Relaxed structures from a DFT study of the reaction SiHCl(g) + H* → SiH2Cl* (insertion in a surface bond) at a surface Si atom on H-covered Si(001)-2×1

They can include metastable forms and reference structures, such as a clean host or a free molecule. Learned potentials proposed many of the starting structures, and made any amorphous part.

A slab (ClH49Si113), relaxed in r2SCAN+rVV10 with the first 64 atoms held:
163
Lattice="15.3748 0 0 0 15.3748 0 0 0 25" pbc="T T F"
H 1.922 0.789 6
H 5.766 0.789 6
H 9.609 0.789 6
H 13.453 0.789 6
H 1.922 3.055 6
H 5.766 3.055 6
H 9.609 3.055 6
H 13.453 3.055 6
H 1.922 4.633 6
H 5.766 4.633 6
H 9.609 4.633 6
H 13.453 4.633 6
H 1.922 6.899 6
H 5.766 6.899 6
H 9.609 6.899 6
H 13.453 6.899 6
H 1.922 8.476 6
H 5.766 8.476 6
H 9.609 8.476 6
H 13.453 8.476 6
H 1.922 10.742 6
H 5.766 10.742 6
H 9.609 10.742 6
H 13.453 10.742 6
H 1.922 12.32 6
H 5.766 12.32 6
H 9.609 12.32 6
H 13.453 12.32 6
H 1.922 14.586 6
H 5.766 14.586 6
H 9.609 14.586 6
H 13.453 14.586 6
Si 1.922 1.922 6.968
Si 5.766 1.922 6.968
Si 9.609 1.922 6.968
Si 13.453 1.922 6.968
Si 1.922 5.766 6.968
Si 5.766 5.766 6.968
Si 9.609 5.766 6.968
Si 13.453 5.766 6.968
Si 1.922 9.609 6.968
Si 5.766 9.609 6.968
Si 9.609 9.609 6.968
Si 13.453 9.609 6.968
Si 1.922 13.453 6.968
Si 5.766 13.453 6.968
Si 9.609 13.453 6.968
Si 13.453 13.453 6.968
Si 0 1.922 8.327
Si 3.844 1.922 8.327
Si 7.687 1.922 8.327
Si 11.531 1.922 8.327
Si 0 5.766 8.327
Si 3.844 5.766 8.327
Si 7.687 5.766 8.327
Si 11.531 5.766 8.327
Si 0 9.609 8.327
Si 3.844 9.609 8.327
Si 7.687 9.609 8.327
Si 11.531 9.609 8.327
Si 0 13.453 8.327
Si 3.844 13.453 8.327
Si 7.687 13.453 8.327
Si 11.531 13.453 8.327
Si 3.877 0 9.684
Si 7.654 0 9.684
Si 11.564 -0.001 9.683
Si 15.343 -0.001 9.683
Si 3.875 3.844 9.685
Si 7.654 3.844 9.685
Si 11.566 3.843 9.682
Si 15.344 3.845 9.686
Si 3.876 7.686 9.686
Si 7.653 7.687 9.687
Si 11.565 7.687 9.684
Si 15.343 7.687 9.686
Si 3.873 11.532 9.681
Si 7.654 11.531 9.682
Si 11.566 11.532 9.681
Si 15.34 11.531 9.683
Si 1.922 0.001 10.958
Si 1.923 3.847 10.963
Si 9.612 3.84 10.954
Si 1.922 7.685 10.964
Si 9.61 7.684 10.959
Si 1.919 11.533 10.957
Si 9.612 11.535 10.952
Si 9.61 15.373 10.956
Si 5.765 0.002 11.128
Si 5.763 3.845 11.127
Si 13.453 3.844 11.126
Si 5.764 7.683 11.132
Si 13.453 7.688 11.127
Si 5.762 11.534 11.119
Si 13.452 11.531 11.126
Si 13.454 15.373 11.123
Si 1.922 1.922 12.274
Si 9.612 1.919 12.271
Si 1.925 5.766 12.288
Si 9.619 5.759 12.273
Si 1.914 9.613 12.273
Si 9.622 9.613 12.265
Si 1.921 13.454 12.274
Si 9.61 13.452 12.274
Si 5.764 1.924 12.53
Si 13.455 1.918 12.522
Si 5.757 5.761 12.539
Si 13.454 5.766 12.529
Si 5.754 9.614 12.517
Si 13.451 9.61 12.529
Si 5.763 13.453 12.527
Si 13.453 13.453 12.527
Si 7.79 9.639 13.732
Si 0.108 1.921 13.764
Si 3.731 1.925 13.77
Si 7.801 1.92 13.764
Si 11.427 1.917 13.762
Si 7.797 5.728 13.755
Si 0.106 5.766 13.772
Si 3.735 5.757 13.793
Si 11.425 5.764 13.773
Si 0.105 9.61 13.769
Si 3.731 9.621 13.761
Si 11.421 9.608 13.773
Si 0.109 13.454 13.767
Si 3.733 13.455 13.768
Si 7.796 13.453 13.766
Si 11.422 13.452 13.767
Si 8.364 7.692 14.9
Si 0.716 0.001 14.986
Si 3.125 0.002 14.987
Si 8.406 -0.001 14.986
Si 10.815 -0.001 14.986
Si 0.707 3.841 14.988
Si 3.114 3.835 15.005
Si 8.424 3.827 14.999
Si 10.828 3.836 14.986
Si 0.71 7.69 14.99
Si 3.139 7.701 14.974
Si 10.809 7.686 14.994
Si 0.714 11.532 14.989
Si 3.123 11.535 14.99
Si 8.407 11.534 14.988
Si 10.814 11.532 14.989
Si 5.962 7.687 16.02
H 0.18 0.001 16.379
H 3.66 0 16.381
H 7.87 0 16.379
H 11.351 0 16.379
H 0.164 3.835 16.379
H 3.632 3.812 16.402
H 7.903 3.81 16.394
H 11.368 3.833 16.377
H 0.172 7.694 16.383
H 3.588 7.749 16.413
H 11.319 7.69 16.397
H 7.915 7.767 16.379
H 0.178 11.534 16.382
H 3.663 11.529 16.382
H 7.86 11.518 16.377
H 11.347 11.532 16.384
H 5.993 8.742 17.105
Cl 5.862 5.949 17.209

A slab (ClH49Si113), relaxed in r2SCAN+rVV10 with the first 64 atoms held:
163
Lattice="15.3748 0 0 0 15.3748 0 0 0 25" pbc="T T F"
H 1.922 0.789 6
H 5.766 0.789 6
H 9.609 0.789 6
H 13.453 0.789 6
H 1.922 3.055 6
H 5.766 3.055 6
H 9.609 3.055 6
H 13.453 3.055 6
H 1.922 4.633 6
H 5.766 4.633 6
H 9.609 4.633 6
H 13.453 4.633 6
H 1.922 6.899 6
H 5.766 6.899 6
H 9.609 6.899 6
H 13.453 6.899 6
H 1.922 8.476 6
H 5.766 8.476 6
H 9.609 8.476 6
H 13.453 8.476 6
H 1.922 10.742 6
H 5.766 10.742 6
H 9.609 10.742 6
H 13.453 10.742 6
H 1.922 12.32 6
H 5.766 12.32 6
H 9.609 12.32 6
H 13.453 12.32 6
H 1.922 14.586 6
H 5.766 14.586 6
H 9.609 14.586 6
H 13.453 14.586 6
Si 1.922 1.922 6.968
Si 5.766 1.922 6.968
Si 9.609 1.922 6.968
Si 13.453 1.922 6.968
Si 1.922 5.766 6.968
Si 5.766 5.766 6.968
Si 9.609 5.766 6.968
Si 13.453 5.766 6.968
Si 1.922 9.609 6.968
Si 5.766 9.609 6.968
Si 9.609 9.609 6.968
Si 13.453 9.609 6.968
Si 1.922 13.453 6.968
Si 5.766 13.453 6.968
Si 9.609 13.453 6.968
Si 13.453 13.453 6.968
Si 0 1.922 8.327
Si 3.844 1.922 8.327
Si 7.687 1.922 8.327
Si 11.531 1.922 8.327
Si 0 5.766 8.327
Si 3.844 5.766 8.327
Si 7.687 5.766 8.327
Si 11.531 5.766 8.327
Si 0 9.609 8.327
Si 3.844 9.609 8.327
Si 7.687 9.609 8.327
Si 11.531 9.609 8.327
Si 0 13.453 8.327
Si 3.844 13.453 8.327
Si 7.687 13.453 8.327
Si 11.531 13.453 8.327
Si 3.877 0 9.684
Si 7.654 0 9.684
Si 11.566 -0.001 9.682
Si 15.344 0 9.683
Si 3.875 3.844 9.685
Si 7.652 3.845 9.687
Si 11.562 3.845 9.685
Si 15.343 3.844 9.685
Si 3.876 7.686 9.685
Si 7.653 7.687 9.686
Si 11.563 7.686 9.685
Si 15.344 7.687 9.684
Si 3.876 11.531 9.683
Si 7.653 11.531 9.684
Si 11.565 11.532 9.681
Si 15.344 11.532 9.681
Si 1.923 0.002 10.958
Si 1.923 3.847 10.962
Si 9.607 3.845 10.962
Si 1.922 7.685 10.962
Si 9.607 7.682 10.961
Si 1.922 11.533 10.957
Si 9.61 11.533 10.954
Si 9.611 15.373 10.954
Si 5.765 0 11.127
Si 13.455 0 11.123
Si 5.762 3.844 11.13
Si 13.453 3.842 11.123
Si 5.764 7.683 11.129
Si 13.453 7.687 11.124
Si 5.764 11.532 11.125
Si 13.455 11.536 11.119
Si 1.924 1.923 12.275
Si 9.614 1.918 12.269
Si 1.927 5.766 12.283
Si 9.598 5.765 12.289
Si 1.922 9.612 12.271
Si 9.617 9.609 12.267
Si 1.923 13.454 12.273
Si 9.61 13.453 12.273
Si 5.764 1.921 12.529
Si 13.457 1.92 12.524
Si 5.752 5.764 12.539
Si 13.454 5.763 12.524
Si 5.756 9.607 12.524
Si 13.46 9.616 12.515
Si 5.764 13.452 12.529
Si 13.455 13.454 12.525
Si 0.11 1.923 13.766
Si 3.733 1.926 13.772
Si 7.802 1.915 13.757
Si 11.427 1.919 13.762
Si 7.775 5.73 13.79
Si 0.106 5.764 13.766
Si 3.73 5.771 13.794
Si 11.425 5.756 13.768
Si 0.107 9.614 13.76
Si 3.727 9.609 13.771
Si 7.794 9.619 13.75
Si 11.435 9.623 13.756
Si 7.797 13.45 13.767
Si 0.11 13.455 13.766
Si 3.733 13.455 13.769
Si 11.424 13.455 13.764
Si 8.46 7.676 14.912
Si 0.717 0.002 14.987
Si 3.126 0.002 14.988
Si 10.815 0 14.985
Si 0.714 3.844 14.988
Si 3.122 3.842 15.002
Si 8.417 3.815 15.004
Si 10.82 3.834 14.99
Si 0.702 7.692 14.979
Si 3.106 7.698 15
Si 10.853 7.699 14.975
Si 0.716 11.533 14.985
Si 3.124 11.533 14.988
Si 8.411 11.528 14.986
Si 10.819 11.534 14.986
Si 8.407 15.373 14.984
H 0.18 0 16.379
H 3.66 -0.001 16.382
H 7.871 0.003 16.377
H 11.352 0 16.378
H 0.171 3.841 16.379
H 3.646 3.829 16.397
H 7.893 3.759 16.394
H 11.361 3.835 16.381
H 0.159 7.696 16.37
H 3.602 7.729 16.403
H 11.332 7.706 16.389
H 7.871 8.113 16.382
H 0.177 11.53 16.378
H 3.659 11.532 16.382
H 7.872 11.515 16.379
H 11.355 11.528 16.379
Cl 6.011 6.014 16.947
H 8.79 6.107 16.887
Si 7.778 6.995 17.618

A slab (ClH49Si113), relaxed in r2SCAN+rVV10 with the first 64 atoms held:
163
Lattice="15.3748 0 0 0 15.3748 0 0 0 25" pbc="T T F"
H 1.922 0.789 6
H 5.766 0.789 6
H 9.609 0.789 6
H 13.453 0.789 6
H 1.922 3.055 6
H 5.766 3.055 6
H 9.609 3.055 6
H 13.453 3.055 6
H 1.922 4.633 6
H 5.766 4.633 6
H 9.609 4.633 6
H 13.453 4.633 6
H 1.922 6.899 6
H 5.766 6.899 6
H 9.609 6.899 6
H 13.453 6.899 6
H 1.922 8.476 6
H 5.766 8.476 6
H 9.609 8.476 6
H 13.453 8.476 6
H 1.922 10.742 6
H 5.766 10.742 6
H 9.609 10.742 6
H 13.453 10.742 6
H 1.922 12.32 6
H 5.766 12.32 6
H 9.609 12.32 6
H 13.453 12.32 6
H 1.922 14.586 6
H 5.766 14.586 6
H 9.609 14.586 6
H 13.453 14.586 6
Si 1.922 1.922 6.968
Si 5.766 1.922 6.968
Si 9.609 1.922 6.968
Si 13.453 1.922 6.968
Si 1.922 5.766 6.968
Si 5.766 5.766 6.968
Si 9.609 5.766 6.968
Si 13.453 5.766 6.968
Si 1.922 9.609 6.968
Si 5.766 9.609 6.968
Si 9.609 9.609 6.968
Si 13.453 9.609 6.968
Si 1.922 13.453 6.968
Si 5.766 13.453 6.968
Si 9.609 13.453 6.968
Si 13.453 13.453 6.968
Si 0 1.922 8.327
Si 3.844 1.922 8.327
Si 7.687 1.922 8.327
Si 11.531 1.922 8.327
Si 0 5.766 8.327
Si 3.844 5.766 8.327
Si 7.687 5.766 8.327
Si 11.531 5.766 8.327
Si 0 9.609 8.327
Si 3.844 9.609 8.327
Si 7.687 9.609 8.327
Si 11.531 9.609 8.327
Si 0 13.453 8.327
Si 3.844 13.453 8.327
Si 7.687 13.453 8.327
Si 11.531 13.453 8.327
Si 3.876 0.001 9.683
Si 7.655 0 9.684
Si 11.566 0.001 9.683
Si 15.341 0 9.685
Si 3.876 3.843 9.683
Si 7.654 3.844 9.683
Si 11.566 3.843 9.683
Si 15.345 3.842 9.682
Si 3.875 7.688 9.684
Si 7.655 7.688 9.685
Si 11.563 7.689 9.686
Si 15.341 7.688 9.685
Si 3.874 11.531 9.684
Si 7.654 11.531 9.684
Si 11.564 11.53 9.685
Si 15.34 11.531 9.685
Si 1.922 -0.001 10.958
Si 9.612 0.003 10.956
Si 1.923 3.843 10.958
Si 9.61 3.843 10.955
Si 1.921 7.687 10.959
Si 9.608 7.692 10.963
Si 1.92 11.531 10.959
Si 9.609 11.533 10.96
Si 5.764 0.003 11.124
Si 5.765 3.842 11.124
Si 13.458 3.837 11.12
Si 5.765 7.686 11.125
Si 13.452 7.688 11.128
Si 5.763 11.534 11.124
Si 13.451 11.53 11.129
Si 13.453 15.372 11.128
Si 1.923 1.921 12.274
Si 9.61 1.923 12.274
Si 1.925 5.765 12.274
Si 9.619 5.764 12.27
Si 1.918 9.609 12.275
Si 9.606 9.614 12.285
Si 1.921 13.453 12.275
Si 9.613 13.457 12.271
Si 5.767 1.923 12.529
Si 13.454 1.92 12.528
Si 5.763 5.764 12.524
Si 13.466 5.757 12.517
Si 5.754 9.609 12.524
Si 13.449 9.61 12.534
Si 5.763 13.457 12.523
Si 13.45 13.451 12.532
Si 0.111 1.921 13.768
Si 3.735 1.921 13.768
Si 7.799 1.929 13.768
Si 11.422 1.917 13.768
Si 11.44 5.743 13.755
Si 0.114 5.763 13.767
Si 3.735 5.765 13.77
Si 7.798 5.756 13.755
Si 0.108 9.609 13.772
Si 3.729 9.609 13.77
Si 7.778 9.646 13.773
Si 11.416 9.612 13.782
Si 11.418 13.446 13.774
Si 0.109 13.452 13.769
Si 3.734 13.453 13.767
Si 7.796 13.464 13.753
Si 8.457 7.714 14.933
Si 0.718 -0.001 14.988
Si 3.127 0 14.988
Si 8.403 0.004 14.983
Si 0.72 3.842 14.988
Si 3.128 3.842 14.989
Si 8.411 3.848 14.993
Si 10.819 3.837 14.991
Si 0.718 7.685 14.989
Si 3.127 7.686 14.991
Si 10.857 7.659 14.981
Si 0.718 11.531 14.99
Si 3.127 11.532 14.989
Si 10.801 11.532 15.009
Si 8.395 11.56 15.002
Si 10.811 15.372 14.987
H 7.561 7.431 16.228
H 0.183 0 16.382
H 3.663 -0.001 16.381
H 11.345 0.001 16.381
H 0.183 3.844 16.381
H 3.664 3.843 16.382
H 11.359 3.845 16.382
H 7.869 3.855 16.383
H 0.181 7.682 16.382
H 3.664 7.687 16.383
H 11.354 7.652 16.385
H 0.183 11.532 16.383
H 3.664 11.531 16.382
H 11.34 11.538 16.4
H 7.826 11.607 16.379
H 7.864 15.371 16.375
Si 8.334 8.64 17.266
H 6.866 8.734 17.619
Cl 8.975 7.142 18.599
